Relaxed structures: Sb(0001) on HfO2(001) (tetragonal zirconia structure)

The metal film is strained to fit the substrate, and the learned potential PET-MAD placed it. DFT then relaxed the substrate's upper half and the film's two nearest planes, with the rest of the film rigid.

The substrate's slab alone (32 Hf and 64 O atoms), relaxed in r2SCAN+rVV10:
96
Lattice="-7.1372 0 0 -3.5686 -14.2744 0 0 0 33.4311" pbc="T T F"
O -8.982 -14.272 5.5
O -5.413 -14.272 5.5
O -8.982 -10.703 5.5
O -5.413 -10.703 5.5
O -5.413 -7.135 5.5
O -1.844 -7.135 5.5
O -5.413 -3.566 5.5
O -1.844 -3.566 5.5
Hf -7.2 -14.272 6.439
Hf -3.631 -14.272 6.439
Hf -7.2 -10.704 6.439
Hf -3.631 -10.704 6.439
Hf -7.2 -7.135 6.439
Hf -3.631 -7.135 6.439
Hf -7.2 -3.566 6.439
Hf -3.631 -3.566 6.439
O -7.197 -12.488 7.373
O -3.628 -12.488 7.373
O -7.197 -8.919 7.373
O -3.628 -8.919 7.373
O -7.197 -5.351 7.373
O -3.628 -5.351 7.373
O -7.197 -1.782 7.373
O -3.628 -1.782 7.373
O -8.965 -14.273 8.092
O -5.396 -14.273 8.092
O -8.965 -10.704 8.092
O -5.396 -10.704 8.092
O -5.396 -7.136 8.092
O -1.828 -7.136 8.092
O -5.396 -3.567 8.092
O -1.828 -3.567 8.092
Hf -8.918 -12.488 9.068
Hf -5.349 -12.488 9.068
Hf -8.918 -8.92 9.068
Hf -5.349 -8.92 9.068
Hf -5.349 -5.351 9.068
Hf -1.78 -5.351 9.068
Hf -5.349 -1.782 9.068
Hf -1.78 -1.782 9.068
O -7.137 -12.49 10.091
O -3.569 -12.49 10.091
O -7.137 -8.921 10.091
O -3.569 -8.921 10.091
O -7.137 -5.353 10.091
O -3.569 -5.353 10.091
O -7.137 -1.784 10.091
O -3.569 -1.784 10.091
O -8.934 -10.705 10.712
O -5.366 -10.704 10.713
O -5.365 -7.14 10.711
O -1.797 -7.14 10.713
O -5.366 -3.567 10.713
O -1.796 -3.567 10.711
O -5.365 -0.002 10.712
O -1.797 -0.003 10.712
Hf -10.697 -14.267 11.693
Hf -7.129 -14.268 11.694
Hf -7.129 -10.713 11.695
Hf -3.56 -10.715 11.693
Hf -7.128 -7.131 11.692
Hf -3.561 -7.131 11.695
Hf -7.13 -3.577 11.695
Hf -3.559 -3.577 11.692
O -7.51 -12.491 12.622
O -3.947 -12.491 12.621
O -7.296 -8.921 12.63
O -3.728 -8.924 12.628
O -7.512 -5.355 12.622
O -3.944 -5.352 12.621
O -7.297 -1.784 12.628
O -3.728 -1.787 12.63
O -9.263 -14.272 13.47
O -5.699 -14.272 13.471
O -9.264 -10.709 13.47
O -5.7 -10.709 13.472
O -5.693 -7.135 13.469
O -2.132 -7.135 13.473
O -5.701 -3.572 13.474
O -2.125 -3.571 13.469
Hf -8.873 -12.491 14.358
Hf -5.306 -12.491 14.358
Hf -6.013 -8.921 14.385
Hf -2.445 -8.924 14.386
Hf -5.304 -5.353 14.357
Hf -1.735 -5.354 14.357
Hf -6.013 -1.783 14.386
Hf -2.445 -1.786 14.385
O -7.127 -12.492 15.288
O -3.557 -12.492 15.285
O -7.766 -8.924 15.297
O -4.196 -8.923 15.297
O -7.127 -5.361 15.287
O -3.558 -5.349 15.287
O -4.197 -1.785 15.297
O -0.628 -1.786 15.297

The strained film alone (42 Sb atoms), relaxed in r2SCAN+rVV10:
42
Lattice="-7.1372 0 0 -3.5686 -14.2744 0 0 0 33.4311" pbc="T T F"
Sb -5.568 -12.483 18.036
Sb -9.136 -10.436 18.045
Sb -5.567 -0.259 18.044
Sb -5.566 -8.405 18.055
Sb -2 -6.366 18.063
Sb -5.568 -4.328 18.065
Sb -1.998 -2.289 18.054
Sb -3.2 -12.486 19.64
Sb -6.763 -10.449 19.655
Sb -3.196 -8.408 19.669
Sb -6.765 -6.37 19.668
Sb -3.196 -4.326 19.67
Sb -6.764 -2.284 19.667
Sb -3.195 -0.243 19.655
Sb -7.957 -12.487 22.567
Sb -4.388 -10.447 22.567
Sb -7.957 -8.408 22.567
Sb -4.388 -6.369 22.567
Sb -7.957 -4.33 22.567
Sb -4.388 -2.291 22.567
Sb -0.82 -0.252 22.567
Sb -5.578 -12.487 24.077
Sb -9.146 -10.448 24.077
Sb -5.578 -8.408 24.077
Sb -2.009 -6.369 24.077
Sb -5.578 -4.33 24.077
Sb -2.009 -2.291 24.077
Sb -5.578 -0.252 24.077
Sb -3.199 -12.487 26.348
Sb -6.767 -10.448 26.348
Sb -3.199 -8.408 26.348
Sb -6.767 -6.369 26.348
Sb -3.199 -4.33 26.348
Sb -6.767 -2.291 26.348
Sb -3.199 -0.252 26.348
Sb -7.957 -12.487 27.859
Sb -4.388 -10.447 27.859
Sb -7.957 -8.408 27.859
Sb -4.388 -6.369 27.859
Sb -7.957 -4.33 27.859
Sb -4.388 -2.291 27.859
Sb -0.82 -0.252 27.859

The substrate's slab alone (32 Hf and 64 O atoms), relaxed in r2SCAN+rVV10:
96
Lattice="-7.1372 0 0 -3.5686 -14.2744 0 0 0 33.4311" pbc="T T F"
O -8.982 -14.272 5.5
O -5.413 -14.272 5.5
O -8.982 -10.703 5.5
O -5.413 -10.703 5.5
O -5.413 -7.135 5.5
O -1.844 -7.135 5.5
O -5.413 -3.566 5.5
O -1.844 -3.566 5.5
Hf -7.2 -14.272 6.439
Hf -3.631 -14.272 6.439
Hf -7.2 -10.704 6.439
Hf -3.631 -10.704 6.439
Hf -7.2 -7.135 6.439
Hf -3.631 -7.135 6.439
Hf -7.2 -3.566 6.439
Hf -3.631 -3.566 6.439
O -7.197 -12.488 7.373
O -3.628 -12.488 7.373
O -7.197 -8.919 7.373
O -3.628 -8.919 7.373
O -7.197 -5.351 7.373
O -3.628 -5.351 7.373
O -7.197 -1.782 7.373
O -3.628 -1.782 7.373
O -8.965 -14.273 8.092
O -5.396 -14.273 8.092
O -8.965 -10.704 8.092
O -5.396 -10.704 8.092
O -5.396 -7.136 8.092
O -1.828 -7.136 8.092
O -5.396 -3.567 8.092
O -1.828 -3.567 8.092
Hf -8.918 -12.488 9.068
Hf -5.349 -12.488 9.068
Hf -8.918 -8.92 9.068
Hf -5.349 -8.92 9.068
Hf -5.349 -5.351 9.068
Hf -1.78 -5.351 9.068
Hf -5.349 -1.782 9.068
Hf -1.78 -1.782 9.068
O -7.137 -12.49 10.091
O -3.569 -12.49 10.091
O -7.137 -8.921 10.091
O -3.569 -8.921 10.091
O -7.137 -5.353 10.091
O -3.569 -5.353 10.091
O -7.137 -1.784 10.091
O -3.569 -1.784 10.091
O -8.922 -10.707 10.707
O -5.353 -10.706 10.707
O -5.353 -7.138 10.707
O -1.785 -7.138 10.707
O -5.353 -3.569 10.707
O -1.785 -3.569 10.707
O -5.353 -0.001 10.707
O -1.785 -0.001 10.707
Hf -7.135 -10.71 11.695
Hf -3.566 -10.71 11.695
Hf -7.135 -7.142 11.695
Hf -3.566 -7.142 11.695
Hf -7.135 -3.573 11.695
Hf -3.566 -3.573 11.695
Hf -7.135 -0.005 11.695
Hf -3.566 -0.005 11.695
O -7.162 -12.495 12.659
O -3.594 -12.495 12.659
O -7.162 -8.926 12.659
O -3.594 -8.926 12.659
O -7.162 -5.357 12.659
O -3.594 -5.357 12.659
O -7.162 -1.789 12.659
O -3.594 -1.789 12.659
O -8.962 -10.711 13.403
O -5.393 -10.711 13.403
O -5.393 -7.142 13.403
O -1.825 -7.142 13.403
O -5.393 -3.573 13.403
O -1.825 -3.573 13.403
O -5.393 -0.005 13.403
O -1.825 -0.005 13.403
Hf -8.973 -12.495 14.329
Hf -5.404 -12.495 14.329
Hf -8.973 -8.926 14.329
Hf -5.404 -8.926 14.329
Hf -5.404 -5.358 14.329
Hf -1.836 -5.358 14.329
Hf -5.404 -1.789 14.329
Hf -1.836 -1.789 14.329
O -7.185 -12.495 15.264
O -3.617 -12.495 15.264
O -7.185 -8.926 15.264
O -3.617 -8.926 15.264
O -7.185 -5.358 15.264
O -3.617 -5.358 15.264
O -7.185 -1.789 15.264
O -3.617 -1.789 15.264

The strained film alone (42 Sb atoms), relaxed in r2SCAN+rVV10:
42
Lattice="-7.1372 0 0 -3.5686 -14.2744 0 0 0 33.4311" pbc="T T F"
Sb -5.07 -12.471 16.277
Sb -8.638 -10.431 16.277
Sb -5.07 -8.392 16.277
Sb -8.638 -6.353 16.277
Sb -5.07 -4.314 16.277
Sb -1.501 -2.275 16.277
Sb -5.07 -0.235 16.277
Sb -9.835 -12.471 17.875
Sb -6.266 -10.432 17.875
Sb -2.698 -8.393 17.875
Sb -6.266 -6.353 17.875
Sb -2.698 -4.314 17.875
Sb -6.266 -2.275 17.875
Sb -2.698 -0.236 17.875
Sb -7.489 -12.471 20.738
Sb -3.92 -10.432 20.738
Sb -7.489 -8.393 20.738
Sb -3.92 -6.353 20.738
Sb -7.489 -4.314 20.738
Sb -3.92 -2.275 20.738
Sb -0.351 -0.236 20.738
Sb -5.109 -12.471 22.248
Sb -8.678 -10.432 22.248
Sb -5.109 -8.393 22.248
Sb -8.678 -6.353 22.248
Sb -5.109 -4.314 22.248
Sb -1.541 -2.275 22.248
Sb -5.109 -0.236 22.248
Sb -9.868 -12.471 24.519
Sb -6.299 -10.432 24.519
Sb -2.731 -8.393 24.519
Sb -6.299 -6.354 24.519
Sb -2.731 -4.314 24.519
Sb -6.299 -2.275 24.519
Sb -2.731 -0.236 24.519
Sb -7.489 -12.471 26.029
Sb -3.92 -10.432 26.029
Sb -7.489 -8.393 26.029
Sb -3.92 -6.353 26.029
Sb -7.489 -4.314 26.029
Sb -3.92 -2.275 26.029
Sb -0.351 -0.236 26.029
